Relaxed structures from a DFT study of the Cu vacancy on Al-terminated θ-CuAl2(001)

They can include metastable forms and reference structures, such as a clean host or a free molecule. Learned potentials proposed many of the starting structures, and made any amorphous part.

A slab (Al64Cu31), relaxed in r2SCAN with the first 32 atoms held:
95
Lattice="12.0034 0 0 0 12.0034 0 0 0 23" pbc="T T F"
Cu 0 0 6.5
Cu 6.002 0 6.5
Cu 3.001 3.001 6.5
Cu 9.002 3.001 6.5
Cu 0 6.002 6.5
Cu 6.002 6.002 6.5
Cu 3.001 9.002 6.5
Cu 9.002 9.002 6.5
Al 3.957 0.956 7.7
Al 9.958 0.956 7.7
Al 0.956 2.045 7.7
Al 6.957 2.045 7.7
Al 5.046 3.957 7.7
Al 11.048 3.957 7.7
Al 2.045 5.046 7.7
Al 8.047 5.046 7.7
Al 3.957 6.957 7.7
Al 9.958 6.957 7.7
Al 0.956 8.047 7.7
Al 6.957 8.047 7.7
Al 5.046 9.958 7.7
Al 11.048 9.958 7.7
Al 2.045 11.048 7.7
Al 8.047 11.048 7.7
Cu 0 0 8.9
Cu 6.002 0 8.9
Cu 3.001 3.001 8.9
Cu 9.002 3.001 8.9
Cu 0 6.002 8.9
Cu 6.002 6.002 8.9
Cu 3.001 9.002 8.9
Cu 9.002 9.002 8.9
Al 5.047 2.05 10.031
Al 0.948 3.944 10.038
Al 6.963 3.961 10.047
Al 3.964 5.044 10.049
Al 9.951 5.053 10.031
Al 2.055 6.953 10.038
Al 5.054 8.041 10.036
Al 11.05 8.06 10.035
Al 0.949 9.973 10.049
Al 6.958 9.962 10.04
Al 3.948 11.052 10.041
Al 8.053 0.947 10.054
Al 2.014 0.966 10.063
Al 11.039 2.017 10.073
Al 8.044 6.968 10.05
Al 9.986 11.052 10.071
Cu 5.974 0.002 11.305
Cu 3.007 3.013 11.3
Cu 8.995 3.015 11.296
Cu 0.004 6.026 11.277
Cu 6.017 6.003 11.311
Cu 3.031 8.979 11.283
Cu 9.008 9.013 11.304
Cu 0 0.028 11.439
Al 3.893 0.961 12.418
Al 6.945 2.036 12.446
Al 11.052 3.996 12.421
Al 2.067 5.081 12.416
Al 0.977 8.087 12.445
Al 2.079 10.992 12.38
Al 8.01 11.059 12.438
Al 9.899 0.975 12.509
Al 0.992 2.139 12.518
Al 5.061 3.951 12.464
Al 8.06 5.053 12.483
Al 3.982 6.946 12.469
Al 9.961 6.966 12.474
Al 6.971 8.049 12.47
Al 5.049 9.966 12.517
Al 11.042 9.968 12.514
Cu 3.029 3.012 13.729
Cu 0.011 6.046 13.707
Cu 3.092 8.973 13.732
Cu 9.009 3.012 13.751
Cu 6.011 5.965 13.779
Cu 9.029 8.995 13.767
Cu 5.927 11.979 13.76
Al 0.138 0.051 14.027
Al 3.581 11.349 14.588
Al 5.056 2.051 14.711
Al 11.162 2.406 14.701
Al 6.919 3.868 14.706
Al 3.888 5.077 14.709
Al 9.958 5.103 14.72
Al 8.097 6.911 14.725
Al 2.06 6.962 14.731
Al 5.174 8.071 14.703
Al 11.172 8.144 14.679
Al 6.959 9.94 14.732
Al 9.668 11.153 14.698
Al 7.887 1.046 14.807
Al 1.102 4.126 14.785
Al 1.173 9.804 14.899

A slab (Al64Cu31), relaxed in r2SCAN with the first 32 atoms held:
95
Lattice="12.0034 0 0 0 12.0034 0 0 0 23" pbc="T T F"
Cu 0 0 6.5
Cu 6.002 0 6.5
Cu 3.001 3.001 6.5
Cu 9.002 3.001 6.5
Cu 0 6.002 6.5
Cu 6.002 6.002 6.5
Cu 3.001 9.002 6.5
Cu 9.002 9.002 6.5
Al 3.957 0.956 7.7
Al 9.958 0.956 7.7
Al 0.956 2.045 7.7
Al 6.957 2.045 7.7
Al 5.046 3.957 7.7
Al 11.048 3.957 7.7
Al 2.045 5.046 7.7
Al 8.047 5.046 7.7
Al 3.957 6.957 7.7
Al 9.958 6.957 7.7
Al 0.956 8.047 7.7
Al 6.957 8.047 7.7
Al 5.046 9.958 7.7
Al 11.048 9.958 7.7
Al 2.045 11.048 7.7
Al 8.047 11.048 7.7
Cu 0 0 8.9
Cu 6.002 0 8.9
Cu 3.001 3.001 8.9
Cu 9.002 3.001 8.9
Cu 0 6.002 8.9
Cu 6.002 6.002 8.9
Cu 3.001 9.002 8.9
Cu 9.002 9.002 8.9
Al 8.056 0.952 10.041
Al 5.045 2.041 10.04
Al 11.055 2.03 10.049
Al 0.954 3.944 10.036
Al 6.949 3.962 10.036
Al 9.948 5.051 10.038
Al 2.052 6.95 10.031
Al 8.039 6.96 10.05
Al 5.041 8.042 10.046
Al 11.056 8.059 10.038
Al 6.956 9.953 10.031
Al 2.017 0.951 10.071
Al 3.96 5.035 10.05
Al 0.965 9.987 10.073
Al 9.989 11.038 10.063
Al 3.95 11.056 10.053
Cu 2.995 2.99 11.304
Cu 8.973 3.025 11.283
Cu 5.987 6 11.311
Cu 12 5.978 11.277
Cu 3.009 8.988 11.296
Cu 8.997 8.991 11.301
Cu 6.029 12.001 11.304
Cu 0 11.975 11.439
Al 3.993 0.944 12.439
Al 9.924 1.01 12.379
Al 11.026 3.917 12.445
Al 9.937 6.922 12.416
Al 0.953 8.007 12.42
Al 5.059 9.967 12.446
Al 8.109 11.043 12.417
Al 0.961 2.036 12.515
Al 6.954 2.038 12.517
Al 5.033 3.954 12.47
Al 2.043 5.037 12.474
Al 8.021 5.057 12.469
Al 3.944 6.951 12.483
Al 6.943 8.052 12.464
Al 11.012 9.864 12.517
Al 2.105 11.028 12.509
Cu 8.91 3.031 13.733
Cu 11.994 5.958 13.706
Cu 8.975 8.992 13.73
Cu 6.076 0.025 13.759
Cu 2.974 3.008 13.768
Cu 5.993 6.038 13.778
Cu 2.995 8.991 13.751
Al 11.866 11.951 14.027
Al 8.421 0.656 14.587
Al 2.334 0.85 14.699
Al 5.044 2.062 14.732
Al 0.833 3.861 14.679
Al 6.828 3.933 14.703
Al 9.944 5.042 14.732
Al 3.907 5.093 14.725
Al 2.045 6.901 14.721
Al 8.116 6.926 14.709
Al 5.085 8.136 14.706
Al 0.843 9.598 14.701
Al 6.948 9.953 14.711
Al 10.903 7.878 14.784
Al 4.116 10.958 14.806
Al 10.833 2.201 14.894

A slab (Al64Cu31), relaxed in r2SCAN with the first 32 atoms held:
95
Lattice="12.0034 0 0 0 12.0034 0 0 0 23" pbc="T T F"
Cu 0 0 6.5
Cu 6.002 0 6.5
Cu 3.001 3.001 6.5
Cu 9.002 3.001 6.5
Cu 0 6.002 6.5
Cu 6.002 6.002 6.5
Cu 3.001 9.002 6.5
Cu 9.002 9.002 6.5
Al 3.957 0.956 7.7
Al 9.958 0.956 7.7
Al 0.956 2.045 7.7
Al 6.957 2.045 7.7
Al 5.046 3.957 7.7
Al 11.048 3.957 7.7
Al 2.045 5.046 7.7
Al 8.047 5.046 7.7
Al 3.957 6.957 7.7
Al 9.958 6.957 7.7
Al 0.956 8.047 7.7
Al 6.957 8.047 7.7
Al 5.046 9.958 7.7
Al 11.048 9.958 7.7
Al 2.045 11.048 7.7
Al 8.047 11.048 7.7
Cu 0 0 8.9
Cu 6.002 0 8.9
Cu 3.001 3.001 8.9
Cu 9.002 3.001 8.9
Cu 0 6.002 8.9
Cu 6.002 6.002 8.9
Cu 3.001 9.002 8.9
Cu 9.002 9.002 8.9
Al 8.06 0.954 10.036
Al 5.053 2.052 10.031
Al 3.961 5.041 10.046
Al 9.962 5.045 10.04
Al 8.042 6.949 10.036
Al 2.05 6.957 10.032
Al 5.044 8.039 10.049
Al 11.052 8.056 10.042
Al 6.953 9.949 10.038
Al 3.945 11.056 10.038
Al 9.973 11.055 10.048
Al 2.017 0.964 10.072
Al 11.052 2.017 10.071
Al 0.947 3.95 10.054
Al 6.968 3.96 10.05
Al 0.966 9.99 10.063
Cu 3.015 3.008 11.296
Cu 9.013 2.995 11.305
Cu 0.002 6.03 11.306
Cu 6.003 5.987 11.31
Cu 3.013 8.996 11.301
Cu 8.978 8.973 11.282
Cu 6.026 12 11.278
Cu 0.028 0 11.439
Al 3.996 0.951 12.42
Al 11.059 3.994 12.44
Al 2.036 5.058 12.446
Al 0.96 8.111 12.419
Al 5.082 9.937 12.416
Al 10.992 9.925 12.38
Al 8.087 11.026 12.445
Al 9.968 0.962 12.513
Al 6.967 2.042 12.476
Al 0.974 2.104 12.508
Al 5.053 3.943 12.482
Al 8.05 5.033 12.47
Al 3.952 6.941 12.464
Al 9.966 6.954 12.517
Al 6.946 8.021 12.467
Al 2.139 11.011 12.519
Cu 3.012 2.994 13.75
Cu 8.971 8.911 13.73
Cu 3.012 8.974 13.73
Cu 6.046 11.993 13.707
Cu 8.995 2.973 13.769
Cu 5.965 5.992 13.777
Cu 11.979 6.078 13.761
Al 0.051 11.866 14.026
Al 11.347 8.423 14.59
Al 2.405 0.843 14.701
Al 8.149 0.826 14.677
Al 5.102 2.046 14.72
Al 11.154 2.335 14.699
Al 6.909 3.907 14.724
Al 9.94 5.046 14.732
Al 3.872 5.08 14.707
Al 8.069 6.83 14.703
Al 2.056 6.943 14.709
Al 5.079 8.116 14.708
Al 6.963 9.945 14.732
Al 1.047 4.116 14.807
Al 4.125 10.903 14.783
Al 9.808 10.823 14.903

A slab (Al64Cu31), relaxed in r2SCAN with the first 32 atoms held:
95
Lattice="12.0034 0 0 0 12.0034 0 0 0 23" pbc="T T F"
Cu 0 0 6.5
Cu 6.002 0 6.5
Cu 3.001 3.001 6.5
Cu 9.002 3.001 6.5
Cu 0 6.002 6.5
Cu 6.002 6.002 6.5
Cu 3.001 9.002 6.5
Cu 9.002 9.002 6.5
Al 3.957 0.956 7.7
Al 9.958 0.956 7.7
Al 0.956 2.045 7.7
Al 6.957 2.045 7.7
Al 5.046 3.957 7.7
Al 11.048 3.957 7.7
Al 2.045 5.046 7.7
Al 8.047 5.046 7.7
Al 3.957 6.957 7.7
Al 9.958 6.957 7.7
Al 0.956 8.047 7.7
Al 6.957 8.047 7.7
Al 5.046 9.958 7.7
Al 11.048 9.958 7.7
Al 2.045 11.048 7.7
Al 8.047 11.048 7.7
Cu 0 0 8.9
Cu 6.002 0 8.9
Cu 3.001 3.001 8.9
Cu 9.002 3.001 8.9
Cu 0 6.002 8.9
Cu 6.002 6.002 8.9
Cu 3.001 9.002 8.9
Cu 9.002 9.002 8.9
Al 2.032 0.976 10.031
Al 5.085 2.084 9.98
Al 0.939 3.932 10.027
Al 6.973 3.972 10.05
Al 9.94 5.031 10.034
Al 8.031 6.94 10.035
Al 11.054 8.054 10.029
Al 6.933 9.941 10.028
Al 3.977 11.035 10.031
Al 8.063 0.955 10.056
Al 11.042 2.003 10.077
Al 3.957 5.062 10.056
Al 2.054 6.976 10.055
Al 5.004 8.041 10.077
Al 0.959 9.962 10.053
Al 9.977 11.057 10.055
Cu 6.048 0.005 11.29
Cu 3.006 3.048 11.291
Cu 9 2.982 11.32
Cu 5.983 6 11.321
Cu 11.973 5.984 11.257
Cu 8.985 8.973 11.259
Cu 2.995 9.025 11.429
Cu 0.023 11.998 11.429
Al 2.22 11.222 12.207
Al 4.107 1.108 12.319
Al 11.072 3.889 12.412
Al 2.019 5.08 12.416
Al 9.905 6.904 12.418
Al 0.903 8.009 12.423
Al 6.891 8.072 12.414
Al 11.012 9.905 12.422
Al 8.08 11.022 12.418
Al 9.996 0.915 12.518
Al 6.975 2.047 12.517
Al 5.048 3.976 12.519
Al 7.997 4.996 12.488
Al 3.917 6.995 12.516
Al 1.057 2.045 12.551
Al 5.044 10.06 12.551
Cu 11.917 5.95 13.659
Cu 8.953 8.917 13.662
Cu 5.999 0.033 13.77
Cu 9.013 2.917 13.805
Cu 3.034 3.003 13.77
Cu 5.918 6.011 13.808
Al 2.857 9.318 14.069
Al 0.32 11.861 14.07
Cu 0.368 9.372 14.521
Al 3.17 0.153 14.559
Al 8.225 0.7 14.675
Al 11.196 2.248 14.709
Al 9.891 5.014 14.685
Al 3.692 5.234 14.674
Al 8.017 6.89 14.685
Al 5.249 8.195 14.71
Al 5.122 2.122 14.764
Al 6.94 3.937 14.772
Al 1.038 4.072 14.778
Al 7.072 10.042 14.778
Al 1.696 7.022 14.914
Al 10.017 10.715 14.903
Al 10.695 7.691 14.956

A slab (Al64Cu31), relaxed in r2SCAN with the first 32 atoms held:
95
Lattice="12.0034 0 0 0 12.0034 0 0 0 23" pbc="T T F"
Cu 0 0 6.5
Cu 6.002 0 6.5
Cu 3.001 3.001 6.5
Cu 9.002 3.001 6.5
Cu 0 6.002 6.5
Cu 6.002 6.002 6.5
Cu 3.001 9.002 6.5
Cu 9.002 9.002 6.5
Al 3.957 0.956 7.7
Al 9.958 0.956 7.7
Al 0.956 2.045 7.7
Al 6.957 2.045 7.7
Al 5.046 3.957 7.7
Al 11.048 3.957 7.7
Al 2.045 5.046 7.7
Al 8.047 5.046 7.7
Al 3.957 6.957 7.7
Al 9.958 6.957 7.7
Al 0.956 8.047 7.7
Al 6.957 8.047 7.7
Al 5.046 9.958 7.7
Al 11.048 9.958 7.7
Al 2.045 11.048 7.7
Al 8.047 11.048 7.7
Cu 0 0 8.9
Cu 6.002 0 8.9
Cu 3.001 3.001 8.9
Cu 9.002 3.001 8.9
Cu 0 6.002 8.9
Cu 6.002 6.002 8.9
Cu 3.001 9.002 8.9
Cu 9.002 9.002 8.9
Al 5.024 2.041 10.05
Al 0.944 3.921 10.017
Al 6.948 3.954 10.046
Al 9.946 5.03 10.029
Al 2.071 6.957 10.032
Al 8.042 6.952 10.039
Al 5.031 8.055 10.041
Al 11.076 8.088 10.027
Al 6.941 9.965 10.036
Al 8.061 0.947 10.053
Al 2.03 0.954 10.1
Al 11.042 2.003 10.073
Al 3.967 5.035 10.057
Al 0.994 10.01 10.097
Al 3.946 11.042 10.059
Al 9.989 11.057 10.073
Cu 11.982 5.991 11.236
Cu 5.998 0.024 11.28
Cu 3.011 3.01 11.311
Cu 9.001 2.993 11.311
Cu 6.012 6.003 11.309
Cu 8.984 9 11.269
Cu 0.004 0.011 11.449
Cu 3.013 8.996 11.394
Al 6.943 2.076 12.433
Al 11.098 3.899 12.358
Al 2.017 5.072 12.386
Al 3.959 6.945 12.376
Al 9.911 6.936 12.405
Al 0.942 7.962 12.418
Al 6.918 8.092 12.405
Al 11.035 9.899 12.449
Al 8.058 11.079 12.413
Al 3.921 0.951 12.512
Al 5.042 3.999 12.526
Al 8.014 5.029 12.48
Al 5.043 10.064 12.532
Al 2.092 11.062 12.482
Al 9.986 0.962 12.568
Al 1.073 2.038 12.575
Cu 11.91 5.936 13.626
Cu 5.977 0.057 13.695
Cu 8.967 8.989 13.686
Cu 9.018 2.972 13.782
Cu 3.052 3.125 13.778
Cu 5.958 6.029 13.792
Al 3.015 9.038 13.997
Al 0.179 11.955 14.162
Cu 0.679 9.532 14.384
Al 3.668 5.461 14.606
Al 7.982 0.933 14.732
Al 5.109 2.097 14.706
Al 11.222 2.438 14.681
Al 6.93 3.921 14.733
Al 9.873 5.084 14.658
Al 8.066 6.937 14.694
Al 5.386 8.207 14.711
Al 9.782 11.011 14.748
Al 10.879 7.912 14.773
Al 7.076 10.159 14.805
Al 1.143 4.275 14.879
Al 1.503 7.098 15.056
Al 1.835 1.683 15.345

A slab (Al64Cu31), relaxed in r2SCAN with the first 32 atoms held:
95
Lattice="12.0034 0 0 0 12.0034 0 0 0 23" pbc="T T F"
Cu 0 0 6.5
Cu 6.002 0 6.5
Cu 3.001 3.001 6.5
Cu 9.002 3.001 6.5
Cu 0 6.002 6.5
Cu 6.002 6.002 6.5
Cu 3.001 9.002 6.5
Cu 9.002 9.002 6.5
Al 3.957 0.956 7.7
Al 9.958 0.956 7.7
Al 0.956 2.045 7.7
Al 6.957 2.045 7.7
Al 5.046 3.957 7.7
Al 11.048 3.957 7.7
Al 2.045 5.046 7.7
Al 8.047 5.046 7.7
Al 3.957 6.957 7.7
Al 9.958 6.957 7.7
Al 0.956 8.047 7.7
Al 6.957 8.047 7.7
Al 5.046 9.958 7.7
Al 11.048 9.958 7.7
Al 2.045 11.048 7.7
Al 8.047 11.048 7.7
Cu 0 0 8.9
Cu 6.002 0 8.9
Cu 3.001 3.001 8.9
Cu 9.002 3.001 8.9
Cu 0 6.002 8.9
Cu 6.002 6.002 8.9
Cu 3.001 9.002 8.9
Cu 9.002 9.002 8.9
Al 2.049 0.933 10.042
Al 11.045 2.038 10.045
Al 5.051 2.053 10.033
Al 0.949 3.935 10.027
Al 6.958 3.961 10.049
Al 9.941 5.033 10.034
Al 3.96 5.051 10.042
Al 8.042 6.946 10.033
Al 11.085 8.063 10.034
Al 6.932 9.949 10.034
Al 9.95 11.064 10.019
Al 8.029 0.968 10.059
Al 2.056 6.973 10.054
Al 5.02 8.052 10.057
Al 1.012 9.995 10.103
Al 3.951 11.03 10.077
Cu 5.99 0.02 11.304
Cu 3.002 3.015 11.284
Cu 8.981 3 11.318
Cu 6.004 5.999 11.312
Cu 11.972 5.951 11.261
Cu 9.006 8.984 11.269
Cu 11.979 12.001 11.332
Cu 3.003 9.042 11.439
Al 11.113 9.88 12.312
Al 9.951 0.923 12.384
Al 3.888 0.956 12.406
Al 0.99 1.984 12.423
Al 11.045 3.847 12.448
Al 2.026 5.085 12.423
Al 9.935 6.932 12.42
Al 3.981 6.971 12.444
Al 0.935 7.919 12.438
Al 6.967 8.065 12.421
Al 8.068 11.021 12.407
Al 6.97 2.031 12.521
Al 5.052 3.975 12.51
Al 8.012 5.022 12.489
Al 5.087 10.009 12.526
Al 1.798 11.101 12.715
Cu 3.017 3.113 13.722
Cu 11.913 5.864 13.677
Cu 9.09 9.036 13.695
Cu 6.031 0.017 13.772
Cu 9.04 2.922 13.805
Cu 5.99 5.984 13.801
Al 2.944 9.037 14.029
Cu 0.507 9.49 14.387
Al 8.304 0.7 14.646
Al 3.665 5.376 14.643
Al 10.421 11.046 14.643
Al 11.174 1.761 14.661
Al 5.019 2.089 14.716
Al 0.875 3.83 14.658
Al 6.914 3.847 14.733
Al 9.816 5.069 14.659
Al 8.073 7.026 14.723
Al 5.357 8.123 14.734
Al 3.834 11.45 14.708
Al 1.909 1.191 14.844
Al 7.12 10.026 14.767
Al 10.849 7.762 14.886
Al 1.552 7.012 15.044

A slab (Al64Cu31), relaxed in r2SCAN with the first 32 atoms held:
95
Lattice="12.0034 0 0 0 12.0034 0 0 0 23" pbc="T T F"
Cu 0 0 6.5
Cu 6.002 0 6.5
Cu 3.001 3.001 6.5
Cu 9.002 3.001 6.5
Cu 0 6.002 6.5
Cu 6.002 6.002 6.5
Cu 3.001 9.002 6.5
Cu 9.002 9.002 6.5
Al 3.957 0.956 7.7
Al 9.958 0.956 7.7
Al 0.956 2.045 7.7
Al 6.957 2.045 7.7
Al 5.046 3.957 7.7
Al 11.048 3.957 7.7
Al 2.045 5.046 7.7
Al 8.047 5.046 7.7
Al 3.957 6.957 7.7
Al 9.958 6.957 7.7
Al 0.956 8.047 7.7
Al 6.957 8.047 7.7
Al 5.046 9.958 7.7
Al 11.048 9.958 7.7
Al 2.045 11.048 7.7
Al 8.047 11.048 7.7
Cu 0 0 8.9
Cu 6.002 0 8.9
Cu 3.001 3.001 8.9
Cu 9.002 3.001 8.9
Cu 0 6.002 8.9
Cu 6.002 6.002 8.9
Cu 3.001 9.002 8.9
Cu 9.002 9.002 8.9
Al 2.051 0.948 10.036
Al 5.048 2.037 10.048
Al 11.056 2.052 10.035
Al 6.957 3.951 10.034
Al 3.95 5.047 10.034
Al 9.966 5.048 10.048
Al 2.037 6.955 10.048
Al 8.053 6.956 10.034
Al 5.047 8.052 10.034
Al 0.948 9.951 10.035
Al 6.955 9.966 10.048
Al 9.952 11.055 10.036
Al 8.034 0.96 10.058
Al 0.961 3.969 10.059
Al 11.043 8.034 10.059
Al 3.969 11.043 10.058
Cu 0 0 11.333
Cu 6.002 0 11.338
Cu 3.007 3.01 11.299
Cu 8.992 3.007 11.3
Cu 0 6.002 11.34
Cu 6.002 6.002 11.279
Cu 3.011 8.996 11.3
Cu 8.996 8.994 11.299
Al 9.947 0.925 12.376
Al 0.927 2.055 12.378
Al 5.058 3.951 12.446
Al 8.051 5.058 12.448
Al 3.953 6.946 12.448
Al 6.946 8.051 12.445
Al 11.077 9.948 12.378
Al 2.057 11.079 12.376
Al 3.952 0.979 12.481
Al 6.97 2.039 12.51
Al 11.026 3.951 12.482
Al 2.04 5.035 12.51
Al 9.964 6.969 12.51
Al 0.978 8.053 12.482
Al 5.034 9.964 12.509
Al 8.052 11.025 12.481
Cu 6.002 6.002 13.713
Cu 6.002 0 13.829
Cu 2.977 2.977 13.76
Cu 9.025 2.976 13.761
Cu 0 6.002 13.832
Cu 2.979 9.028 13.761
Cu 9.027 9.027 13.759
Al 8.23 0.811 14.664
Al 1.792 0.927 14.662
Al 11.078 1.794 14.655
Al 5.102 2.149 14.707
Al 0.814 3.774 14.664
Al 6.964 3.966 14.726
Al 3.966 5.039 14.722
Al 9.851 5.102 14.706
Al 2.152 6.902 14.707
Al 8.038 6.966 14.722
Al 5.04 8.037 14.726
Al 11.19 8.23 14.665
Al 6.903 9.854 14.707
Al 0.926 10.21 14.656
Al 10.212 11.077 14.661
Al 3.775 11.193 14.664
